Relaxed crystal structures

TiS2 (R-3m), relaxed in r2SCAN+rVV10:
{"group": "R-3m", "cell": {"a": 3.41, "c": 18.91}, "sites": [["Ti", "3a", 0, 0, 0], ["S", "6c", 0, 0, 0.4076]]}

Li2TiS3 (Fddd), relaxed in r2SCAN+rVV10:
{"group": "Fddd", "origin": 2, "cell": {"a": 7.184, "b": 10.107, "c": 21.32}, "sites": [["Ti", "16g", 0.125, 0.125, 0.7091], ["Li", "16g", 0.125, 0.125, 0.0443], ["Li", "16g", 0.125, 0.125, 0.8736], ["S", "16e", 0.8559, 0.125, 0.125], ["S", "32h", 0.6291, 0.3656, 0.0369]]}

Tl2TiS3 (Cmcm), relaxed in r2SCAN+rVV10:
{"group": "Cmcm", "cell": {"a": 11.191, "b": 8.445, "c": 6.502}, "sites": [["Tl", "8g", 0.1539, 0.1627, 0.25], ["Ti", "4c", 0, 0.5795, 0.25], ["S", "4c", 0, 0.8399, 0.25], ["S", "8e", 0.3545, 0, 0]]}

Li2TiS3 (C2/c), relaxed in r2SCAN+rVV10:
{"group": "C2/c", "cell": {"a": 6.149, "b": 10.648, "c": 12.039, "beta": 99.88}, "sites": [["Ti", "4e", 0, 0.4164, 0.25], ["Ti", "4e", 0, 0.7484, 0.25], ["Li", "4e", 0, 0.0837, 0.25], ["Li", "8f", 0.244, 0.0815, 0.0001], ["Li", "4d", 0.25, 0.25, 0.5], ["S", "8f", 0.1369, 0.2597, 0.133], ["S", "8f", 0.1094, 0.5836, 0.133], ["S", "8f", 0.1361, 0.9081, 0.1323]]}

Li2TiS3 (C2/c), relaxed in r2SCAN+rVV10:
{"group": "C2/c", "cell": {"a": 6.325, "b": 10.645, "c": 6.093, "beta": 110.79}, "sites": [["Ti", "4e", 0, 0.0851, 0.25], ["Li", "4e", 0, 0.4124, 0.25], ["Li", "4e", 0, 0.7517, 0.25], ["S", "4d", 0.25, 0.25, 0.5], ["S", "8f", 0.2704, 0.5749, 0.4927]]}
